Relaxed surfaces of Th3Mn (Cmcm)

Miller indices refer to the conventional cell with roughly a = 3.7 Å, b = 11.7 Å, c = 9.8 Å. A slab's termination, or an adsorbate's site, needn't be the most stable one. Unless it was free, the lattice is the bulk crystal's, which may come from another functional.

A (010) slab (4 Mn and 12 Th atoms), relaxed in RPBE:
16
Lattice="3.7237 0 0 0 9.9444 0 0 0 25.3797" pbc="T T F"
Th 1.862 7.458 8.036
Th 0 0.661 8.424
Th 0 4.311 8.424
Mn 1.862 2.486 9.442
Mn 0 7.458 10.005
Th 1.862 5.587 11.054
Th 1.862 9.329 11.054
Th 0 2.486 11.559
Th 0 7.458 13.821
Th 1.862 0.615 14.326
Th 1.862 4.357 14.326
Mn 0 2.486 15.375
Mn 1.862 7.458 15.938
Th 0 5.633 16.956
Th 0 9.283 16.956
Th 1.862 2.486 17.344

A (010) slab with N added as an adsorbate (8 Mn, 1 N and 24 Th atoms), relaxed in RPBE with the first 18 atoms held:
33
Lattice="7.4474 0 0 0 9.9444 0 0 0 25.3797" pbc="T T F"
Th 1.862 7.458 6.789
Th 5.586 7.458 6.789
Th 0 0.662 7.173
Th 3.724 0.662 7.173
Th 0 4.31 7.173
Th 3.724 4.31 7.173
Mn 1.862 2.486 8.2
Mn 5.586 2.486 8.2
Mn 0 7.458 8.756
Mn 3.724 7.458 8.756
Th 1.862 5.586 9.805
Th 5.586 5.586 9.805
Th 1.862 9.331 9.805
Th 5.586 9.331 9.805
Th 0 2.486 10.306
Th 3.724 2.486 10.306
Th 0 7.458 12.573
Th 3.724 7.458 12.573
Th 1.865 0.695 13.137
Th 5.586 4.372 13.116
Th 5.589 0.725 13.175
Th 1.863 4.361 13.198
Mn 0.023 2.337 14.403
Mn 3.704 2.339 14.402
Mn 5.59 7.699 14.598
Mn 1.868 7.822 14.598
Th 3.751 5.903 15.659
Th 7.421 5.904 15.659
Th 0.081 9.515 16.093
Th 3.649 9.515 16.094
Th 5.586 2.813 16.177
Th 1.863 2.736 16.465
N 1.865 0.559 17.052

A (010) slab with N added as an adsorbate (8 Mn, 1 N and 24 Th atoms), relaxed in RPBE with the first 18 atoms held:
33
Lattice="7.4474 0 0 0 9.9444 0 0 0 25.3797" pbc="T T F"
Th 1.862 7.458 6.789
Th 5.586 7.458 6.789
Th 0 0.662 7.173
Th 3.724 0.662 7.173
Th 0 4.31 7.173
Th 3.724 4.31 7.173
Mn 1.862 2.486 8.2
Mn 5.586 2.486 8.2
Mn 0 7.458 8.756
Mn 3.724 7.458 8.756
Th 1.862 5.586 9.805
Th 5.586 5.586 9.805
Th 1.862 9.331 9.805
Th 5.586 9.331 9.805
Th 0 2.486 10.306
Th 3.724 2.486 10.306
Th 0 7.458 12.573
Th 3.724 7.458 12.573
Th 1.862 4.324 13.049
Th 5.585 4.177 13.102
Th 5.586 0.582 13.179
Th 1.861 0.659 13.248
Mn 0.102 2.672 14.427
Mn 3.62 2.676 14.426
Mn 5.589 6.84 14.574
Mn 1.859 7.045 14.586
Th 3.732 5.421 15.863
Th 7.441 5.419 15.866
Th 3.727 8.981 15.868
Th 7.442 8.983 15.869
Th 5.585 2.245 16.161
N 1.862 0.102 16.531
Th 1.862 2.33 16.565

A (010) slab (8 Mn and 24 Th atoms), relaxed in RPBE with the first 18 atoms held:
32
Lattice="7.4474 0 0 0 9.9444 0 0 0 25.3797" pbc="T T F"
Th 1.862 7.458 6.789
Th 5.586 7.458 6.789
Th 0 0.662 7.173
Th 3.724 0.662 7.173
Th 0 4.31 7.173
Th 3.724 4.31 7.173
Mn 1.862 2.486 8.2
Mn 5.586 2.486 8.2
Mn 0 7.458 8.756
Mn 3.724 7.458 8.756
Th 1.862 5.586 9.805
Th 5.586 5.586 9.805
Th 1.862 9.331 9.805
Th 5.586 9.331 9.805
Th 0 2.486 10.306
Th 3.724 2.486 10.306
Th 0 7.458 12.573
Th 3.724 7.458 12.573
Th 1.862 0.655 13.101
Th 5.586 0.675 13.114
Th 1.863 4.362 13.165
Th 5.584 4.36 13.161
Mn 0.021 2.288 14.431
Mn 3.702 2.287 14.428
Mn 5.586 7.794 14.645
Mn 1.862 7.792 14.65
Th 3.724 5.842 15.707
Th 7.446 5.841 15.706
Th 0.001 9.424 15.905
Th 3.723 9.425 15.904
Th 5.586 2.729 16.246
Th 1.861 2.749 16.271

A (010) slab with H added as an adsorbate (1 H, 8 Mn and 24 Th atoms), relaxed in RPBE with the first 16 atoms held:
33
Lattice="7.4474 0 0 0 9.9444 0 0 0 25.3797" pbc="T T F"
Th 1.862 7.458 6.789
Th 5.586 7.458 6.789
Th 0 0.662 7.173
Th 3.724 0.662 7.173
Th 0 4.31 7.173
Th 3.724 4.31 7.173
Mn 1.862 2.486 8.2
Mn 5.586 2.486 8.2
Mn 0 7.458 8.756
Mn 3.724 7.458 8.756
Th 1.862 5.586 9.805
Th 5.586 5.586 9.805
Th 1.862 9.331 9.805
Th 5.586 9.331 9.805
Th 0 2.486 10.306
Th 3.724 2.486 10.306
Th 3.742 7.458 12.586
Th 7.429 7.458 12.586
Th 1.862 0.606 13.071
Th 5.586 0.62 13.051
Th 1.862 4.367 13.071
Th 5.586 4.353 13.051
Mn 0.013 2.486 14.091
Mn 3.71 2.486 14.091
Mn 5.586 7.458 14.661
Mn 1.862 7.458 14.965
Th 3.738 5.621 15.717
Th 7.433 5.621 15.717
Th 3.738 9.296 15.717
Th 7.433 9.296 15.717
Th 1.862 2.486 16.074
Th 5.586 2.486 16.064
H 1.862 7.458 16.622

A (010) slab with S added as an adsorbate (8 Mn, 1 S and 24 Th atoms), relaxed in RPBE with the first 16 atoms held:
33
Lattice="7.4474 0 0 0 9.9444 0 0 0 25.3797" pbc="T T F"
Th 1.862 7.458 6.789
Th 5.586 7.458 6.789
Th 0 0.662 7.173
Th 3.724 0.662 7.173
Th 0 4.31 7.173
Th 3.724 4.31 7.173
Mn 1.862 2.486 8.2
Mn 5.586 2.486 8.2
Mn 0 7.458 8.756
Mn 3.724 7.458 8.756
Th 1.862 5.586 9.805
Th 5.586 5.586 9.805
Th 1.862 9.331 9.805
Th 5.586 9.331 9.805
Th 0 2.486 10.306
Th 3.724 2.486 10.306
Th 3.736 7.458 12.563
Th 7.436 7.458 12.563
Th 1.862 0.591 13.073
Th 5.586 0.635 13.074
Th 5.586 4.337 13.074
Th 1.862 4.381 13.073
Mn 0.04 2.486 14.156
Mn 3.683 2.486 14.156
Mn 1.862 7.458 14.605
Mn 5.586 7.458 14.745
Th 3.749 5.618 15.766
Th 7.422 5.618 15.766
Th 3.749 9.299 15.766
Th 7.422 9.299 15.766
Th 1.862 2.486 16.139
Th 5.586 2.486 16.087
S 1.862 7.458 17.053

A (010) slab with C added as an adsorbate (1 C, 8 Mn and 24 Th atoms), relaxed in RPBE with the first 18 atoms held:
33
Lattice="7.4474 0 0 0 9.9444 0 0 0 25.3797" pbc="T T F"
Th 1.862 7.458 6.789
Th 5.586 7.458 6.789
Th 0 0.662 7.173
Th 3.724 0.662 7.173
Th 0 4.31 7.173
Th 3.724 4.31 7.173
Mn 1.862 2.486 8.2
Mn 5.586 2.486 8.2
Mn 0 7.458 8.756
Mn 3.724 7.458 8.756
Th 1.862 5.586 9.805
Th 5.586 5.586 9.805
Th 1.862 9.331 9.805
Th 5.586 9.331 9.805
Th 0 2.486 10.306
Th 3.724 2.486 10.306
Th 0 7.458 12.573
Th 3.724 7.458 12.573
Th 1.869 4.12 13.115
Th 1.858 0.576 13.174
Th 5.585 0.611 13.217
Th 5.591 4.316 13.154
Mn 1.866 6.977 14.175
Mn 3.804 2.631 14.475
Mn 7.381 2.617 14.462
Mn 5.588 7.073 14.801
Th 0.07 8.996 15.802
Th 3.656 8.991 15.8
Th 0.084 5.525 15.972
Th 3.643 5.523 15.971
Th 1.864 2.207 16.236
C 1.857 7.331 16.222
Th 5.59 2.196 16.345

A (010) slab with N added as an adsorbate (8 Mn, 1 N and 24 Th atoms), relaxed in RPBE with the first 16 atoms held:
33
Lattice="7.4474 0 0 0 9.9444 0 0 0 25.3797" pbc="T T F"
Th 1.862 7.458 6.789
Th 5.586 7.458 6.789
Th 0 0.662 7.173
Th 3.724 0.662 7.173
Th 0 4.31 7.173
Th 3.724 4.31 7.173
Mn 1.862 2.486 8.2
Mn 5.586 2.486 8.2
Mn 0 7.458 8.756
Mn 3.724 7.458 8.756
Th 1.862 5.586 9.805
Th 5.586 5.586 9.805
Th 1.862 9.331 9.805
Th 5.586 9.331 9.805
Th 0 2.486 10.306
Th 3.724 2.486 10.306
Th 3.73 7.441 12.479
Th 7.441 7.441 12.479
Th 1.862 0.693 13.116
Th 5.586 0.697 13.137
Th 5.586 4.361 13.09
Th 1.862 4.35 13.163
Mn 0.002 2.332 14.372
Mn 3.721 2.332 14.372
Mn 5.586 7.708 14.527
Mn 1.862 7.818 14.534
Th 3.747 5.913 15.6
Th 7.424 5.913 15.6
Th 0.074 9.508 16.051
Th 3.65 9.508 16.051
Th 5.586 2.823 16.163
Th 1.862 2.727 16.413
N 1.862 0.548 17.001

A (010) slab with N added as an adsorbate (8 Mn, 1 N and 24 Th atoms), relaxed in RPBE with the first 16 atoms held:
33
Lattice="7.4474 0 0 0 9.9444 0 0 0 25.3797" pbc="T T F"
Th 1.862 7.458 6.789
Th 5.586 7.458 6.789
Th 0 0.662 7.173
Th 3.724 0.662 7.173
Th 0 4.31 7.173
Th 3.724 4.31 7.173
Mn 1.862 2.486 8.2
Mn 5.586 2.486 8.2
Mn 0 7.458 8.756
Mn 3.724 7.458 8.756
Th 1.862 5.586 9.805
Th 5.586 5.586 9.805
Th 1.862 9.331 9.805
Th 5.586 9.331 9.805
Th 0 2.486 10.306
Th 3.724 2.486 10.306
Th 0.037 7.391 12.389
Th 3.699 7.463 12.548
Th 1.821 0.627 13.042
Th 5.603 0.787 13.092
Th 5.561 4.379 13.147
Th 1.863 4.297 13.219
Mn 0.098 2.329 14.43
Mn 3.611 2.278 14.426
Mn 1.705 7.903 14.541
Mn 5.759 8.121 14.472
Th 3.705 5.975 15.81
Th 7.424 5.959 15.802
Th 3.74 9.423 15.766
Th 7.437 9.57 15.923
Th 5.568 2.751 16.145
N 1.853 4.906 16.474
Th 1.861 2.678 16.555

A (010) slab (8 Mn and 24 Th atoms), relaxed in RPBE with the first 16 atoms held:
32
Lattice="7.4474 0 0 0 9.9444 0 0 0 25.3797" pbc="T T F"
Th 1.862 7.458 6.789
Th 5.586 7.458 6.789
Th 0 0.662 7.173
Th 3.724 0.662 7.173
Th 0 4.31 7.173
Th 3.724 4.31 7.173
Mn 1.862 2.486 8.2
Mn 5.586 2.486 8.2
Mn 0 7.458 8.756
Mn 3.724 7.458 8.756
Th 1.862 5.586 9.805
Th 5.586 5.586 9.805
Th 1.862 9.331 9.805
Th 5.586 9.331 9.805
Th 0 2.486 10.306
Th 3.724 2.486 10.306
Th 0.002 7.441 12.492
Th 3.721 7.441 12.492
Th 1.862 0.656 13.087
Th 5.586 0.668 13.092
Th 1.862 4.351 13.14
Th 5.586 4.35 13.139
Mn 0.012 2.265 14.432
Mn 3.712 2.265 14.432
Mn 1.862 7.804 14.599
Mn 5.586 7.809 14.588
Th 0 5.858 15.661
Th 3.724 5.858 15.661
Th 0.001 9.416 15.88
Th 3.723 9.416 15.88
Th 5.586 2.749 16.235
Th 1.862 2.759 16.246

A (010) slab with O added as an adsorbate (8 Mn, 1 O and 24 Th atoms), relaxed in RPBE with the first 16 atoms held:
33
Lattice="7.4474 0 0 0 9.9444 0 0 0 25.3797" pbc="T T F"
Th 1.862 7.458 6.789
Th 5.586 7.458 6.789
Th 0 0.662 7.173
Th 3.724 0.662 7.173
Th 0 4.31 7.173
Th 3.724 4.31 7.173
Mn 1.862 2.486 8.2
Mn 5.586 2.486 8.2
Mn 0 7.458 8.756
Mn 3.724 7.458 8.756
Th 1.862 5.586 9.805
Th 5.586 5.586 9.805
Th 1.862 9.331 9.805
Th 5.586 9.331 9.805
Th 0 2.486 10.306
Th 3.724 2.486 10.306
Th 3.728 7.409 12.37
Th 7.444 7.474 12.59
Th 5.544 0.679 13.05
Th 1.886 0.738 13.083
Th 1.851 4.363 13.182
Th 5.6 4.358 13.195
Mn 3.753 2.415 14.329
Mn 7.393 2.137 14.382
Mn 2.076 7.982 14.54
Mn 5.373 7.952 14.551
Th 3.723 5.974 15.615
Th 7.44 9.402 15.774
Th 0.007 6.037 15.869
Th 3.731 9.617 15.942
Th 1.772 2.815 16.297
Th 5.659 2.843 16.366
O 0.002 4.114 17.133

A (010) slab with O added as an adsorbate (8 Mn, 1 O and 24 Th atoms), relaxed in RPBE with the first 16 atoms held:
33
Lattice="7.4474 0 0 0 9.9444 0 0 0 25.3797" pbc="T T F"
Th 1.862 7.458 6.789
Th 5.586 7.458 6.789
Th 0 0.662 7.173
Th 3.724 0.662 7.173
Th 0 4.31 7.173
Th 3.724 4.31 7.173
Mn 1.862 2.486 8.2
Mn 5.586 2.486 8.2
Mn 0 7.458 8.756
Mn 3.724 7.458 8.756
Th 1.862 5.586 9.805
Th 5.586 5.586 9.805
Th 1.862 9.331 9.805
Th 5.586 9.331 9.805
Th 0 2.486 10.306
Th 3.724 2.486 10.306
Th 0.006 7.45 12.508
Th 3.725 7.428 12.456
Th 1.885 0.651 13.084
Th 5.587 4.371 13.107
Th 5.583 0.737 13.17
Th 1.86 4.348 13.187
Mn 0.088 2.283 14.451
Mn 3.647 2.295 14.461
Mn 5.539 7.705 14.492
Mn 1.923 7.895 14.602
Th 3.751 5.923 15.621
Th 7.412 5.946 15.627
Th 0.082 9.514 15.981
Th 3.669 9.545 16.046
Th 5.589 2.814 16.165
Th 1.856 2.769 16.462
O 1.855 0.555 17.12

A (010) slab (8 Mn and 24 Th atoms), relaxed in RPBE with the first 16 atoms held:
32
Lattice="7.4474 0 0 0 9.9444 0 0 0 25.3797" pbc="T T F"
Th 1.862 7.458 6.789
Th 5.586 7.458 6.789
Th 0 0.662 7.173
Th 3.724 0.662 7.173
Th 0 4.31 7.173
Th 3.724 4.31 7.173
Mn 1.862 2.486 8.2
Mn 5.586 2.486 8.2
Mn 0 7.458 8.756
Mn 3.724 7.458 8.756
Th 1.862 5.586 9.805
Th 5.586 5.586 9.805
Th 1.862 9.331 9.805
Th 5.586 9.331 9.805
Th 0 2.486 10.306
Th 3.724 2.486 10.306
Th 3.722 7.415 12.438
Th -0.001 7.475 12.548
Th 1.873 0.665 13.093
Th 5.571 0.66 13.091
Th 1.855 4.356 13.138
Th 5.591 4.356 13.14
Mn 3.73 2.264 14.407
Mn 7.441 2.317 14.429
Mn 1.983 7.8 14.589
Mn 5.461 7.808 14.595
Th 0.001 5.866 15.662
Th 3.723 5.859 15.667
Th 0 9.366 15.8
Th 3.724 9.482 15.946
Th 1.866 2.747 16.234
Th 5.579 2.752 16.243

A (010) slab with Cl added as an adsorbate (1 Cl, 8 Mn and 24 Th atoms), relaxed in RPBE with the first 16 atoms held:
33
Lattice="7.4474 0 0 0 9.9444 0 0 0 25.3797" pbc="T T F"
Th 1.862 7.458 6.789
Th 5.586 7.458 6.789
Th 0 0.662 7.173
Th 3.724 0.662 7.173
Th 0 4.31 7.173
Th 3.724 4.31 7.173
Mn 1.862 2.486 8.2
Mn 5.586 2.486 8.2
Mn 0 7.458 8.756
Mn 3.724 7.458 8.756
Th 1.862 5.586 9.805
Th 5.586 5.586 9.805
Th 1.862 9.331 9.805
Th 5.586 9.331 9.805
Th 0 2.486 10.306
Th 3.724 2.486 10.306
Th 3.725 7.446 12.471
Th 7.446 7.446 12.471
Th 5.586 0.635 13.087
Th 1.862 4.353 13.129
Th 1.862 0.755 13.173
Th 5.586 4.35 13.183
Mn 1.862 7.735 14.524
Mn 3.868 2.24 14.55
Mn 7.303 2.24 14.55
Mn 5.586 7.863 14.592
Th 0.021 5.916 15.643
Th 3.703 5.916 15.643
Th 3.749 9.459 15.92
Th 7.422 9.459 15.92
Th 1.862 2.745 16.188
Th 5.586 2.931 16.478
Cl 5.586 0.449 18.212

A (010) slab with Cl added as an adsorbate (1 Cl, 8 Mn and 24 Th atoms), relaxed in RPBE with the first 16 atoms held:
33
Lattice="7.4474 0 0 0 9.9444 0 0 0 25.3797" pbc="T T F"
Th 1.862 7.458 6.789
Th 5.586 7.458 6.789
Th 0 0.662 7.173
Th 3.724 0.662 7.173
Th 0 4.31 7.173
Th 3.724 4.31 7.173
Mn 1.862 2.486 8.2
Mn 5.586 2.486 8.2
Mn 0 7.458 8.756
Mn 3.724 7.458 8.756
Th 1.862 5.586 9.805
Th 5.586 5.586 9.805
Th 1.862 9.331 9.805
Th 5.586 9.331 9.805
Th 0 2.486 10.306
Th 3.724 2.486 10.306
Th 3.73 7.458 12.568
Th 7.441 7.458 12.568
Th 1.862 0.632 13.086
Th 5.586 0.624 13.072
Th 1.862 4.34 13.086
Th 5.586 4.348 13.072
Mn 3.777 2.486 14.185
Mn 7.394 2.486 14.185
Mn 1.862 7.458 14.319
Mn 5.586 7.458 14.881
Th 0.018 5.668 15.773
Th 3.705 5.668 15.773
Th 0.018 9.249 15.773
Th 3.705 9.249 15.773
Th 1.862 2.486 16.117
Th 5.586 2.486 16.149
Cl 1.862 7.458 17.807

A (010) slab with Cl added as an adsorbate (1 Cl, 8 Mn and 24 Th atoms), relaxed in RPBE with the first 16 atoms held:
33
Lattice="7.4474 0 0 0 9.9444 0 0 0 25.3797" pbc="T T F"
Th 1.862 7.458 6.789
Th 5.586 7.458 6.789
Th 0 0.662 7.173
Th 3.724 0.662 7.173
Th 0 4.31 7.173
Th 3.724 4.31 7.173
Mn 1.862 2.486 8.2
Mn 5.586 2.486 8.2
Mn 0 7.458 8.756
Mn 3.724 7.458 8.756
Th 1.862 5.586 9.805
Th 5.586 5.586 9.805
Th 1.862 9.331 9.805
Th 5.586 9.331 9.805
Th 0 2.486 10.306
Th 3.724 2.486 10.306
Th 0 7.458 12.549
Th 3.724 7.458 12.513
Th 1.86 0.629 13.092
Th 5.587 0.629 13.092
Th 1.86 4.343 13.092
Th 5.587 4.343 13.092
Mn 3.724 2.486 13.987
Mn 0 2.486 14.394
Mn 2 7.458 14.665
Mn 5.447 7.458 14.665
Th 0 5.715 15.677
Th 0 9.202 15.677
Th 3.724 5.624 15.763
Th 3.724 9.292 15.763
Th 1.865 2.486 16.202
Th 5.582 2.486 16.202
Cl 0 2.486 18.472

A (010) slab with H added as an adsorbate (1 H, 8 Mn and 24 Th atoms), relaxed in RPBE with the first 16 atoms held:
33
Lattice="7.4474 0 0 0 9.9444 0 0 0 25.3797" pbc="T T F"
Th 1.862 7.458 6.789
Th 5.586 7.458 6.789
Th 0 0.662 7.173
Th 3.724 0.662 7.173
Th 0 4.31 7.173
Th 3.724 4.31 7.173
Mn 1.862 2.486 8.2
Mn 5.586 2.486 8.2
Mn 0 7.458 8.756
Mn 3.724 7.458 8.756
Th 1.862 5.586 9.805
Th 5.586 5.586 9.805
Th 1.862 9.331 9.805
Th 5.586 9.331 9.805
Th 0 2.486 10.306
Th 3.724 2.486 10.306
Th 0.008 7.459 12.487
Th 3.716 7.459 12.487
Th 1.862 0.632 13.078
Th 5.586 0.696 13.098
Th 5.586 4.347 13.107
Th 1.862 4.361 13.148
Mn 0.048 2.29 14.413
Mn 3.676 2.29 14.413
Mn 5.586 7.825 14.569
Mn 1.862 7.811 14.751
Th 3.75 5.861 15.664
Th 7.421 5.861 15.664
Th 3.745 9.467 15.896
Th 7.426 9.467 15.896
Th 5.586 2.764 16.201
Th 1.862 2.777 16.269
H 1.862 7.604 16.422
